Relaxed structures from a DFT study of an adlayer of NO on Si-terminated CoSi2(111)

They can include metastable forms and reference structures, such as a clean host or a free molecule. Learned potentials proposed many of the starting structures, and made any amorphous part.

A slab (Co36NOSi72), relaxed in rev-vdW-DF2 with the first 54 atoms held:
110
Lattice="11.3475 0 0 -5.6737 9.8272 0 0 0 27.5" pbc="T T F"
Si 0 2.184 6
Si 3.783 2.184 6
Si 7.565 2.184 6
Si -1.891 5.46 6
Si 1.891 5.46 6
Si 5.674 5.46 6
Si -3.782 8.735 6
Si 0 8.735 6
Si 3.783 8.735 6
Co 1.891 1.092 6.772
Co 5.674 1.092 6.772
Co 9.456 1.092 6.772
Co 0 4.368 6.772
Co 3.783 4.368 6.772
Co 7.565 4.368 6.772
Co -1.891 7.643 6.772
Co 1.891 7.643 6.772
Co 5.674 7.643 6.772
Si 0 0 7.544
Si 3.783 0 7.544
Si 7.565 0 7.544
Si -1.891 3.276 7.544
Si 1.891 3.276 7.544
Si 5.674 3.276 7.544
Si -3.783 6.552 7.544
Si 0 6.552 7.544
Si 3.783 6.552 7.544
Si 1.891 1.092 9.088
Si 5.674 1.092 9.088
Si 9.456 1.092 9.088
Si 0 4.368 9.088
Si 3.783 4.368 9.088
Si 7.565 4.368 9.088
Si -1.891 7.643 9.088
Si 1.891 7.643 9.088
Si 5.674 7.643 9.088
Co 0 0 9.861
Co 3.783 0 9.861
Co 7.565 0 9.861
Co -1.891 3.276 9.861
Co 1.891 3.276 9.861
Co 5.674 3.276 9.861
Co -3.783 6.552 9.861
Co 0 6.552 9.861
Co 3.783 6.552 9.861
Si 0 2.184 10.633
Si 3.783 2.184 10.633
Si 7.565 2.184 10.633
Si -1.891 5.46 10.633
Si 1.891 5.46 10.633
Si 5.674 5.46 10.633
Si -3.782 8.735 10.633
Si 0 8.735 10.633
Si 3.783 8.735 10.633
Si -1.865 3.261 12.181
Si 1.931 3.263 12.183
Si 5.707 3.256 12.196
Si -3.762 6.526 12.196
Si 0.031 6.525 12.194
Si 3.83 6.533 12.197
Si -5.641 9.819 12.192
Si -1.863 9.809 12.191
Si 1.926 9.81 12.19
Co 0.027 2.182 12.931
Co 3.811 2.168 12.94
Co 7.599 2.168 12.94
Co -1.881 5.439 12.947
Co 1.942 5.448 12.935
Co -3.758 8.718 12.934
Co 0.027 8.718 12.93
Co 3.819 8.723 12.938
Co 5.701 5.427 12.965
Si 1.907 1.08 13.698
Si 5.698 1.083 13.703
Si 9.486 1.088 13.712
Si 0.029 4.369 13.681
Si -1.872 7.629 13.703
Si 1.919 7.635 13.704
Si 5.698 7.622 13.72
Si 3.797 4.343 13.751
Si 7.59 4.341 13.752
Si 0.032 2.195 15.214
Si 7.582 2.151 15.245
Si 0.027 8.749 15.232
Si 3.81 2.159 15.256
Si -1.893 5.443 15.262
Si 5.7 5.39 15.289
Si 1.918 5.459 15.259
Si -3.768 8.721 15.251
Si 3.825 8.727 15.254
Co 1.89 1.082 15.993
Co 5.699 1.079 16.009
Co 9.509 1.1 16.017
Co 0.029 4.446 15.997
Co -1.883 7.638 16.003
Co 5.699 7.589 16.024
Co 1.936 7.651 16.009
Co 3.76 4.326 16.084
Co 7.634 4.317 16.091
Si 0.027 6.664 16.639
Si 7.598 0.004 16.69
Si 5.683 3.259 16.726
Si -3.76 6.538 16.708
Si 3.804 6.537 16.695
Si -1.887 9.822 16.692
Si 5.69 9.776 16.669
Si 1.876 3.21 16.816
Si 9.47 3.181 16.907
N -0.349 3.835 17.693
O 0.735 3.158 18.218

A slab (Co36NOSi72), relaxed in rev-vdW-DF2 with the first 54 atoms held:
110
Lattice="11.3475 0 0 -5.6737 9.8272 0 0 0 27.5" pbc="T T F"
Si 0 2.184 6
Si 3.783 2.184 6
Si 7.565 2.184 6
Si -1.891 5.46 6
Si 1.891 5.46 6
Si 5.674 5.46 6
Si -3.782 8.735 6
Si 0 8.735 6
Si 3.783 8.735 6
Co 1.891 1.092 6.772
Co 5.674 1.092 6.772
Co 9.456 1.092 6.772
Co 0 4.368 6.772
Co 3.783 4.368 6.772
Co 7.565 4.368 6.772
Co -1.891 7.643 6.772
Co 1.891 7.643 6.772
Co 5.674 7.643 6.772
Si 0 0 7.544
Si 3.783 0 7.544
Si 7.565 0 7.544
Si -1.891 3.276 7.544
Si 1.891 3.276 7.544
Si 5.674 3.276 7.544
Si -3.783 6.552 7.544
Si 0 6.552 7.544
Si 3.783 6.552 7.544
Si 1.891 1.092 9.088
Si 5.674 1.092 9.088
Si 9.456 1.092 9.088
Si 0 4.368 9.088
Si 3.783 4.368 9.088
Si 7.565 4.368 9.088
Si -1.891 7.643 9.088
Si 1.891 7.643 9.088
Si 5.674 7.643 9.088
Co 0 0 9.861
Co 3.783 0 9.861
Co 7.565 0 9.861
Co -1.891 3.276 9.861
Co 1.891 3.276 9.861
Co 5.674 3.276 9.861
Co -3.783 6.552 9.861
Co 0 6.552 9.861
Co 3.783 6.552 9.861
Si 0 2.184 10.633
Si 3.783 2.184 10.633
Si 7.565 2.184 10.633
Si -1.891 5.46 10.633
Si 1.891 5.46 10.633
Si 5.674 5.46 10.633
Si -3.782 8.735 10.633
Si 0 8.735 10.633
Si 3.783 8.735 10.633
Si -1.86 3.266 12.191
Si 1.913 3.264 12.19
Si 5.701 3.26 12.187
Si -3.744 6.524 12.197
Si 0.024 6.535 12.175
Si 3.794 6.522 12.196
Si -5.647 9.821 12.195
Si -1.867 9.809 12.187
Si 1.922 9.81 12.187
Co 3.806 2.171 12.928
Co 7.592 2.171 12.93
Co 5.698 5.439 12.934
Co -3.758 8.716 12.931
Co 0.027 8.722 12.927
Co 3.81 8.714 12.928
Co 0.024 2.182 12.957
Co -1.849 5.441 12.97
Co 1.893 5.438 12.968
Si 1.913 1.079 13.705
Si 5.693 1.089 13.694
Si 9.475 1.077 13.704
Si 3.799 4.357 13.711
Si 7.587 4.357 13.713
Si -1.865 7.635 13.706
Si 1.908 7.633 13.706
Si 5.694 7.625 13.703
Si 0.018 4.351 13.779
Si 3.804 2.166 15.232
Si 7.576 2.165 15.235
Si -3.763 8.717 15.241
Si 3.798 8.716 15.237
Si 0.015 8.778 15.212
Si 0.015 2.194 15.283
Si -1.846 5.449 15.28
Si 1.876 5.45 15.278
Si 5.691 5.435 15.252
Co 1.897 1.067 16.005
Co 5.688 1.098 16.006
Co 9.479 1.064 16.005
Co 3.781 4.361 16.013
Co 7.594 4.359 16.017
Co -1.865 7.637 16.009
Co 1.896 7.639 16.009
Co 5.689 7.627 16.009
Co 0.011 4.34 16.265
Si 3.792 0.001 16.676
Si 7.575 0 16.674
Si 1.976 3.195 16.699
Si 9.391 3.192 16.702
Si 5.682 3.277 16.698
Si -3.777 6.548 16.679
Si 3.797 6.549 16.671
Si 5.684 9.797 16.689
Si 0.014 6.721 16.783
N 0.007 5.203 17.855
O 0.011 4.94 19.038

A slab (Co36NOSi72), relaxed in rev-vdW-DF2 with the first 54 atoms held:
110
Lattice="11.3475 0 0 -5.6737 9.8272 0 0 0 27.5" pbc="T T F"
Si 0 2.184 6
Si 3.783 2.184 6
Si 7.565 2.184 6
Si -1.891 5.46 6
Si 1.891 5.46 6
Si 5.674 5.46 6
Si -3.782 8.735 6
Si 0 8.735 6
Si 3.783 8.735 6
Co 1.891 1.092 6.772
Co 5.674 1.092 6.772
Co 9.456 1.092 6.772
Co 0 4.368 6.772
Co 3.783 4.368 6.772
Co 7.565 4.368 6.772
Co -1.891 7.643 6.772
Co 1.891 7.643 6.772
Co 5.674 7.643 6.772
Si 0 0 7.544
Si 3.783 0 7.544
Si 7.565 0 7.544
Si -1.891 3.276 7.544
Si 1.891 3.276 7.544
Si 5.674 3.276 7.544
Si -3.783 6.552 7.544
Si 0 6.552 7.544
Si 3.783 6.552 7.544
Si 1.891 1.092 9.088
Si 5.674 1.092 9.088
Si 9.456 1.092 9.088
Si 0 4.368 9.088
Si 3.783 4.368 9.088
Si 7.565 4.368 9.088
Si -1.891 7.643 9.088
Si 1.891 7.643 9.088
Si 5.674 7.643 9.088
Co 0 0 9.861
Co 3.783 0 9.861
Co 7.565 0 9.861
Co -1.891 3.276 9.861
Co 1.891 3.276 9.861
Co 5.674 3.276 9.861
Co -3.783 6.552 9.861
Co 0 6.552 9.861
Co 3.783 6.552 9.861
Si 0 2.184 10.633
Si 3.783 2.184 10.633
Si 7.565 2.184 10.633
Si -1.891 5.46 10.633
Si 1.891 5.46 10.633
Si 5.674 5.46 10.633
Si -3.782 8.735 10.633
Si 0 8.735 10.633
Si 3.783 8.735 10.633
Si 1.931 3.253 12.199
Si 5.692 3.26 12.183
Si 9.452 3.25 12.198
Si -3.759 6.538 12.182
Si 3.799 6.538 12.183
Si 0.02 6.568 12.198
Si -5.654 9.819 12.183
Si -1.869 9.819 12.183
Si 1.909 9.817 12.182
Co 0.018 2.175 12.927
Co -1.87 5.447 12.925
Co 1.908 5.449 12.927
Co 5.693 5.447 12.921
Co -3.762 8.725 12.921
Co 3.8 8.725 12.92
Co 3.829 2.157 12.983
Co 7.55 2.154 12.982
Co 0.018 8.763 12.982
Si 1.903 1.081 13.709
Si 9.471 1.081 13.708
Si 0.015 4.359 13.706
Si 3.798 4.362 13.709
Si 7.579 4.361 13.706
Si -1.879 7.635 13.706
Si 1.908 7.637 13.708
Si 5.687 7.636 13.688
Si 5.685 1.085 13.822
Si 0.009 2.174 15.238
Si -1.885 5.456 15.236
Si 1.904 5.457 15.238
Si 5.682 5.486 15.209
Si -3.801 8.715 15.209
Si 3.817 8.715 15.209
Si 3.819 2.163 15.301
Si 7.543 2.163 15.303
Si 0.007 8.765 15.303
Co 1.902 1.093 16.01
Co 9.46 1.093 16.008
Co 0.008 4.363 16.015
Co 3.787 4.358 16.01
Co 7.576 4.36 16.007
Co -1.878 7.638 16.007
Co 1.892 7.639 16.008
Co 5.68 7.64 16.002
Co 5.678 1.089 16.475
Si -1.872 3.283 16.678
Si 1.879 3.283 16.685
Si 5.682 3.456 16.715
Si -3.778 6.549 16.682
Si 0.004 6.531 16.678
Si 3.787 6.551 16.686
Si -2.043 9.73 16.715
Si 2.05 9.735 16.713
Si -5.671 9.824 16.686
N 5.67 1.094 18.137
O 5.674 1.092 19.307

A slab (Co36NOSi72), relaxed in rev-vdW-DF2 with the first 54 atoms held:
110
Lattice="11.3475 0 0 -5.6737 9.8272 0 0 0 27.5" pbc="T T F"
Si 0 2.184 6
Si 3.783 2.184 6
Si 7.565 2.184 6
Si -1.891 5.46 6
Si 1.891 5.46 6
Si 5.674 5.46 6
Si -3.782 8.735 6
Si 0 8.735 6
Si 3.783 8.735 6
Co 1.891 1.092 6.772
Co 5.674 1.092 6.772
Co 9.456 1.092 6.772
Co 0 4.368 6.772
Co 3.783 4.368 6.772
Co 7.565 4.368 6.772
Co -1.891 7.643 6.772
Co 1.891 7.643 6.772
Co 5.674 7.643 6.772
Si 0 0 7.544
Si 3.783 0 7.544
Si 7.565 0 7.544
Si -1.891 3.276 7.544
Si 1.891 3.276 7.544
Si 5.674 3.276 7.544
Si -3.783 6.552 7.544
Si 0 6.552 7.544
Si 3.783 6.552 7.544
Si 1.891 1.092 9.088
Si 5.674 1.092 9.088
Si 9.456 1.092 9.088
Si 0 4.368 9.088
Si 3.783 4.368 9.088
Si 7.565 4.368 9.088
Si -1.891 7.643 9.088
Si 1.891 7.643 9.088
Si 5.674 7.643 9.088
Co 0 0 9.861
Co 3.783 0 9.861
Co 7.565 0 9.861
Co -1.891 3.276 9.861
Co 1.891 3.276 9.861
Co 5.674 3.276 9.861
Co -3.783 6.552 9.861
Co 0 6.552 9.861
Co 3.783 6.552 9.861
Si 0 2.184 10.633
Si 3.783 2.184 10.633
Si 7.565 2.184 10.633
Si -1.891 5.46 10.633
Si 1.891 5.46 10.633
Si 5.674 5.46 10.633
Si -3.782 8.735 10.633
Si 0 8.735 10.633
Si 3.783 8.735 10.633
Si -1.867 3.257 12.187
Si 1.922 3.258 12.187
Si 5.701 3.269 12.195
Si -3.76 6.539 12.19
Si 0.027 6.535 12.187
Si 3.813 6.541 12.191
Si -5.65 9.81 12.175
Si -1.88 9.797 12.196
Si 1.93 9.799 12.197
Co 0.027 2.17 12.927
Co 3.809 2.163 12.928
Co 7.589 2.164 12.931
Co -1.868 5.446 12.928
Co 1.918 5.446 12.93
Co 0.024 8.714 12.934
Co 5.698 5.458 12.957
Co -3.781 8.713 12.968
Co 3.825 8.716 12.97
Si 1.908 1.081 13.706
Si 5.694 1.074 13.703
Si 9.482 1.083 13.706
Si 0.019 4.364 13.694
Si 3.801 4.353 13.704
Si 7.587 4.355 13.705
Si -1.875 7.633 13.71
Si 1.913 7.632 13.713
Si 5.691 7.626 13.778
Si 0.014 2.227 15.212
Si 3.798 2.164 15.237
Si 7.583 2.165 15.241
Si -1.871 5.441 15.232
Si 1.902 5.441 15.235
Si 5.688 5.469 15.282
Si -3.799 8.725 15.279
Si 0.017 8.711 15.252
Si 3.827 8.724 15.28
Co 1.896 1.087 16.009
Co 5.688 1.075 16.009
Co 9.481 1.086 16.009
Co 3.805 4.34 16.005
Co 7.57 4.343 16.005
Co 0.013 4.374 16.006
Co -1.893 7.636 16.013
Co 1.919 7.635 16.017
Co 5.684 7.616 16.264
Si 5.684 3.246 16.689
Si -1.882 3.277 16.676
Si 1.901 3.276 16.674
Si -3.698 6.471 16.699
Si 3.717 6.467 16.702
Si 0.008 6.553 16.698
Si -1.877 9.825 16.67
Si 1.896 9.824 16.679
Si 0.013 0.169 16.782
N 5.68 8.478 17.853
O 5.683 8.219 19.038

A slab (Co36N4O4Si72), relaxed in rev-vdW-DF2 with the first 54 atoms held:
116
Lattice="11.3475 0 0 -5.6737 9.8272 0 0 0 27.5" pbc="T T F"
Si 0 2.184 6
Si 3.783 2.184 6
Si 7.565 2.184 6
Si -1.891 5.46 6
Si 1.891 5.46 6
Si 5.674 5.46 6
Si -3.782 8.735 6
Si 0 8.735 6
Si 3.783 8.735 6
Co 1.891 1.092 6.772
Co 5.674 1.092 6.772
Co 9.456 1.092 6.772
Co 0 4.368 6.772
Co 3.783 4.368 6.772
Co 7.565 4.368 6.772
Co -1.891 7.643 6.772
Co 1.891 7.643 6.772
Co 5.674 7.643 6.772
Si 0 0 7.544
Si 3.783 0 7.544
Si 7.565 0 7.544
Si -1.891 3.276 7.544
Si 1.891 3.276 7.544
Si 5.674 3.276 7.544
Si -3.783 6.552 7.544
Si 0 6.552 7.544
Si 3.783 6.552 7.544
Si 1.891 1.092 9.088
Si 5.674 1.092 9.088
Si 9.456 1.092 9.088
Si 0 4.368 9.088
Si 3.783 4.368 9.088
Si 7.565 4.368 9.088
Si -1.891 7.643 9.088
Si 1.891 7.643 9.088
Si 5.674 7.643 9.088
Co 0 0 9.861
Co 3.783 0 9.861
Co 7.565 0 9.861
Co -1.891 3.276 9.861
Co 1.891 3.276 9.861
Co 5.674 3.276 9.861
Co -3.783 6.552 9.861
Co 0 6.552 9.861
Co 3.783 6.552 9.861
Si 0 2.184 10.633
Si 3.783 2.184 10.633
Si 7.565 2.184 10.633
Si -1.891 5.46 10.633
Si 1.891 5.46 10.633
Si 5.674 5.46 10.633
Si -3.782 8.735 10.633
Si 0 8.735 10.633
Si 3.783 8.735 10.633
Si 1.908 3.327 12.145
Si 5.736 3.298 12.181
Si 9.429 3.292 12.175
Si 0.003 6.531 12.182
Si 3.79 6.533 12.184
Si -3.779 6.603 12.211
Si -1.832 9.778 12.18
Si 1.934 9.785 12.202
Si 5.687 9.782 12.177
Co -0.033 2.204 12.863
Co 3.855 2.215 12.872
Co 7.587 2.158 12.945
Co -1.906 5.471 12.959
Co 1.887 5.462 12.958
Co 5.673 5.477 12.969
Co 0.047 8.697 12.985
Co 3.832 8.701 12.977
Co -3.746 8.779 13.14
Si 1.914 1.198 13.363
Si 5.688 1.068 13.683
Si 9.465 1.058 13.701
Si -0.027 4.354 13.709
Si 3.768 4.356 13.728
Si 7.543 4.361 13.722
Si -1.834 7.602 13.811
Si 1.943 7.604 13.8
Si 5.692 7.61 13.836
Si -0.016 2.064 15.128
Si 3.786 2.035 15.161
Si 7.574 2.062 15.242
Si -1.9 5.331 15.248
Si 1.848 5.362 15.236
Si 5.582 5.336 15.271
Si 0.067 8.534 15.325
Si 3.796 8.563 15.312
Si -3.734 8.327 15.428
Co 1.901 0.732 15.467
Co 5.662 0.927 15.985
Co 9.528 0.959 16.03
Co 3.657 4.128 16.046
Co -0.011 4.156 16.019
Co 7.496 4.235 16.021
Co -1.731 7.49 16.181
Co 2.001 7.509 16.173
Co 5.706 7.546 16.243
Si 1.807 2.887 16.696
Si 5.606 3.11 16.653
Si 9.389 3.162 16.67
Si -1.953 9.771 16.67
Si 1.919 9.801 16.66
Si 0.139 0.015 16.779
Si -0.244 6.063 17.223
Si 7.322 6.16 17.228
Si 3.5 6.027 17.251
N 1.621 1.102 17.358
N 1.306 6.79 17.733
N 5.065 6.709 17.757
N -2.429 6.795 17.762
O 2.777 0.518 18.027
O -1.495 6.008 18.463
O 6.057 6.04 18.473
O 2.264 6.066 18.48

A slab (Co36N4O4Si72), relaxed in rev-vdW-DF2 with the first 54 atoms held:
116
Lattice="11.3475 0 0 -5.6737 9.8272 0 0 0 27.5" pbc="T T F"
Si 0 2.184 6
Si 3.783 2.184 6
Si 7.565 2.184 6
Si -1.891 5.46 6
Si 1.891 5.46 6
Si 5.674 5.46 6
Si -3.782 8.735 6
Si 0 8.735 6
Si 3.783 8.735 6
Co 1.891 1.092 6.772
Co 5.674 1.092 6.772
Co 9.456 1.092 6.772
Co 0 4.368 6.772
Co 3.783 4.368 6.772
Co 7.565 4.368 6.772
Co -1.891 7.643 6.772
Co 1.891 7.643 6.772
Co 5.674 7.643 6.772
Si 0 0 7.544
Si 3.783 0 7.544
Si 7.565 0 7.544
Si -1.891 3.276 7.544
Si 1.891 3.276 7.544
Si 5.674 3.276 7.544
Si -3.783 6.552 7.544
Si 0 6.552 7.544
Si 3.783 6.552 7.544
Si 1.891 1.092 9.088
Si 5.674 1.092 9.088
Si 9.456 1.092 9.088
Si 0 4.368 9.088
Si 3.783 4.368 9.088
Si 7.565 4.368 9.088
Si -1.891 7.643 9.088
Si 1.891 7.643 9.088
Si 5.674 7.643 9.088
Co 0 0 9.861
Co 3.783 0 9.861
Co 7.565 0 9.861
Co -1.891 3.276 9.861
Co 1.891 3.276 9.861
Co 5.674 3.276 9.861
Co -3.783 6.552 9.861
Co 0 6.552 9.861
Co 3.783 6.552 9.861
Si 0 2.184 10.633
Si 3.783 2.184 10.633
Si 7.565 2.184 10.633
Si -1.891 5.46 10.633
Si 1.891 5.46 10.633
Si 5.674 5.46 10.633
Si -3.782 8.735 10.633
Si 0 8.735 10.633
Si 3.783 8.735 10.633
Si -1.927 3.34 12.15
Si 1.972 3.343 12.151
Si 5.694 3.293 12.188
Si 0.019 6.525 12.176
Si -3.787 6.585 12.219
Si 3.823 6.592 12.219
Si -1.888 9.77 12.185
Si 1.921 9.775 12.189
Si 5.688 9.784 12.17
Co 0.024 2.288 12.788
Co 3.829 2.172 12.916
Co 7.555 2.179 12.921
Co 0.018 8.707 12.909
Co -1.891 5.478 12.975
Co 1.923 5.482 12.972
Co 5.691 5.457 13.02
Co -3.809 8.74 13.207
Co 3.834 8.744 13.221
Si 1.889 1.175 13.432
Si 9.491 1.179 13.433
Si 5.689 1.066 13.692
Si 3.793 4.338 13.745
Si 0.01 4.37 13.73
Si 7.576 4.341 13.761
Si -1.849 7.604 13.788
Si 1.873 7.608 13.803
Si 5.68 7.556 13.923
Si 0.014 2.13 15.014
Si 3.727 1.983 15.201
Si 7.638 1.989 15.208
Si -0.002 8.643 15.168
Si -1.834 5.323 15.277
Si 1.866 5.33 15.27
Si 5.685 5.278 15.365
Si -3.684 8.282 15.477
Si 3.686 8.298 15.504
Co 1.688 0.667 15.568
Co 9.679 0.673 15.568
Co 5.68 0.916 16.011
Co 3.709 4.113 16.045
Co 0.006 4.104 16.07
Co 7.66 4.122 16.082
Co -1.634 7.487 16.186
Co 1.652 7.517 16.231
Co 5.686 7.46 16.354
Si 1.794 2.872 16.732
Si 9.567 2.857 16.72
Si 5.673 3.088 16.684
Si -2.022 9.795 16.705
Si 2.033 9.799 16.711
Si 3.743 6.219 16.945
Si 7.611 6.211 17.028
Si 5.685 9.757 17.236
Si -0.017 5.94 17.317
N 1.524 1.116 17.449
N 9.846 1.115 17.455
N -2.24 6.894 17.839
N 1.502 6.747 17.888
O 2.722 0.53 18.073
O 8.651 0.518 18.078
O 2.659 6.141 18.352
O -1.28 6.125 18.51

A slab (Co36N4O4Si72), relaxed in rev-vdW-DF2 with the first 54 atoms held:
116
Lattice="11.3475 0 0 -5.6737 9.8272 0 0 0 27.5" pbc="T T F"
Si 0 2.184 6
Si 3.783 2.184 6
Si 7.565 2.184 6
Si -1.891 5.46 6
Si 1.891 5.46 6
Si 5.674 5.46 6
Si -3.782 8.735 6
Si 0 8.735 6
Si 3.783 8.735 6
Co 1.891 1.092 6.772
Co 5.674 1.092 6.772
Co 9.456 1.092 6.772
Co 0 4.368 6.772
Co 3.783 4.368 6.772
Co 7.565 4.368 6.772
Co -1.891 7.643 6.772
Co 1.891 7.643 6.772
Co 5.674 7.643 6.772
Si 0 0 7.544
Si 3.783 0 7.544
Si 7.565 0 7.544
Si -1.891 3.276 7.544
Si 1.891 3.276 7.544
Si 5.674 3.276 7.544
Si -3.783 6.552 7.544
Si 0 6.552 7.544
Si 3.783 6.552 7.544
Si 1.891 1.092 9.088
Si 5.674 1.092 9.088
Si 9.456 1.092 9.088
Si 0 4.368 9.088
Si 3.783 4.368 9.088
Si 7.565 4.368 9.088
Si -1.891 7.643 9.088
Si 1.891 7.643 9.088
Si 5.674 7.643 9.088
Co 0 0 9.861
Co 3.783 0 9.861
Co 7.565 0 9.861
Co -1.891 3.276 9.861
Co 1.891 3.276 9.861
Co 5.674 3.276 9.861
Co -3.783 6.552 9.861
Co 0 6.552 9.861
Co 3.783 6.552 9.861
Si 0 2.184 10.633
Si 3.783 2.184 10.633
Si 7.565 2.184 10.633
Si -1.891 5.46 10.633
Si 1.891 5.46 10.633
Si 5.674 5.46 10.633
Si -3.782 8.735 10.633
Si 0 8.735 10.633
Si 3.783 8.735 10.633
Si 1.87 3.336 12.148
Si -1.874 3.292 12.178
Si 5.753 3.347 12.159
Si 3.803 6.525 12.176
Si -3.756 6.598 12.221
Si -0.001 6.579 12.216
Si -5.638 9.772 12.187
Si -1.871 9.784 12.17
Si 1.902 9.772 12.183
Co 3.815 2.284 12.806
Co -0.007 2.179 12.896
Co 7.615 2.176 12.919
Co 3.812 8.706 12.914
Co -1.89 5.455 12.989
Co 1.9 5.469 12.978
Co 5.693 5.485 12.994
Co -3.731 8.749 13.22
Co -0.012 8.735 13.19
Si 1.93 1.179 13.43
Si 5.677 1.172 13.434
Si 9.471 1.065 13.679
Si -0.003 4.351 13.721
Si 7.565 4.34 13.75
Si 3.791 4.355 13.761
Si 1.953 7.598 13.783
Si 5.663 7.612 13.824
Si -1.883 7.551 13.903
Si 0.03 2.027 15.149
Si 3.786 2.097 15.068
Si 7.518 1.994 15.204
Si 3.801 8.653 15.173
Si -1.905 5.289 15.329
Si 1.944 5.319 15.28
Si 5.623 5.344 15.301
Si -3.862 8.307 15.511
Si 0.122 8.274 15.451
Co 2.093 0.673 15.565
Co 5.515 0.663 15.57
Co 9.492 0.944 16.008
Co 0.051 4.158 16.029
Co 3.761 4.077 16.116
Co 7.466 4.122 16.056
Co 2.17 7.483 16.181
Co -1.852 7.46 16.316
Co 5.466 7.553 16.277
Si 1.872 2.885 16.705
Si 9.44 3.123 16.67
Si 1.816 9.781 16.672
Si 0.169 0.073 16.768
Si 5.572 2.817 16.765
Si 0.042 6.222 17.011
Si 7.552 6.235 16.96
Si -1.779 9.664 17.181
Si 3.768 5.946 17.33
N 1.65 1.135 17.393
N 5.384 1.03 17.482
N 1.542 6.893 17.827
N 5.292 6.727 17.914
O 6.618 0.489 18.07
O 2.713 0.596 18.218
O 6.45 6.116 18.36
O 2.495 6.132 18.515

A slab (Co36N6O6Si72), relaxed in rev-vdW-DF2 with the first 54 atoms held:
120
Lattice="11.3475 0 0 -5.6737 9.8272 0 0 0 27.5" pbc="T T F"
Si 0 2.184 6
Si 3.783 2.184 6
Si 7.565 2.184 6
Si -1.891 5.46 6
Si 1.891 5.46 6
Si 5.674 5.46 6
Si -3.782 8.735 6
Si 0 8.735 6
Si 3.783 8.735 6
Co 1.891 1.092 6.772
Co 5.674 1.092 6.772
Co 9.456 1.092 6.772
Co 0 4.368 6.772
Co 3.783 4.368 6.772
Co 7.565 4.368 6.772
Co -1.891 7.643 6.772
Co 1.891 7.643 6.772
Co 5.674 7.643 6.772
Si 0 0 7.544
Si 3.783 0 7.544
Si 7.565 0 7.544
Si -1.891 3.276 7.544
Si 1.891 3.276 7.544
Si 5.674 3.276 7.544
Si -3.783 6.552 7.544
Si 0 6.552 7.544
Si 3.783 6.552 7.544
Si 1.891 1.092 9.088
Si 5.674 1.092 9.088
Si 9.456 1.092 9.088
Si 0 4.368 9.088
Si 3.783 4.368 9.088
Si 7.565 4.368 9.088
Si -1.891 7.643 9.088
Si 1.891 7.643 9.088
Si 5.674 7.643 9.088
Co 0 0 9.861
Co 3.783 0 9.861
Co 7.565 0 9.861
Co -1.891 3.276 9.861
Co 1.891 3.276 9.861
Co 5.674 3.276 9.861
Co -3.783 6.552 9.861
Co 0 6.552 9.861
Co 3.783 6.552 9.861
Si 0 2.184 10.633
Si 3.783 2.184 10.633
Si 7.565 2.184 10.633
Si -1.891 5.46 10.633
Si 1.891 5.46 10.633
Si 5.674 5.46 10.633
Si -3.782 8.735 10.633
Si 0 8.735 10.633
Si 3.783 8.735 10.633
Si -1.89 3.287 12.179
Si 1.882 3.27 12.162
Si 5.732 3.281 12.19
Si -3.76 6.522 12.187
Si -0.016 6.565 12.173
Si 3.777 6.551 12.177
Si -5.636 9.795 12.178
Si -1.83 9.792 12.177
Si 1.933 9.824 12.186
Co 3.83 2.177 12.886
Co 1.838 5.46 12.922
Co -3.729 8.684 12.94
Co 3.831 8.725 12.946
Co -0.028 2.165 12.976
Co 7.598 2.175 13.008
Co -1.876 5.458 12.995
Co 5.673 5.48 12.96
Co 0.06 8.735 12.961
Si 1.928 1.049 13.516
Si 3.761 4.379 13.605
Si 1.933 7.638 13.743
Si 9.43 1.036 13.796
Si 5.683 1.081 13.761
Si -0.015 4.353 13.761
Si 7.543 4.387 13.757
Si 5.723 7.647 13.79
Si -1.847 7.653 13.77
Si -0.224 2.12 15.241
Si 3.89 2.2 15.185
Si 1.813 5.498 15.204
Si 7.602 2.185 15.322
Si -1.877 5.487 15.254
Si 5.604 5.454 15.255
Si 0.063 8.694 15.273
Si 3.802 8.69 15.253
Si -3.737 8.776 15.259
Co 1.884 1.355 15.698
Co 3.614 4.369 15.853
Co 5.649 1.084 16.104
Co 0.131 4.159 16.138
Co 7.489 4.388 16.08
Co 1.996 7.626 16.083
Co -1.748 7.672 16.12
Co 5.77 7.733 16.134
Co 9.464 0.962 16.349
Si 3.634 0.141 16.728
Si 1.788 9.819 16.709
Si 0.221 0.091 16.767
Si -1.924 3.458 16.844
Si 5.563 3.268 16.864
Si -0.234 6.179 17.177
Si 7.346 6.374 17.247
Si 1.699 2.978 17.364
Si 3.626 5.81 17.513
N 1.493 1.148 17.642
N 5.058 6.82 17.634
N 1.309 6.929 17.673
N 4.103 4.069 17.764
N -2.416 7.038 17.753
N 9.411 1.928 17.906
O 2.644 0.397 18.142
O 3.084 3.199 18.358
O -1.488 6.143 18.387
O 2.243 6.112 18.428
O 6.111 6.329 18.475
O 9.303 1.678 19.086
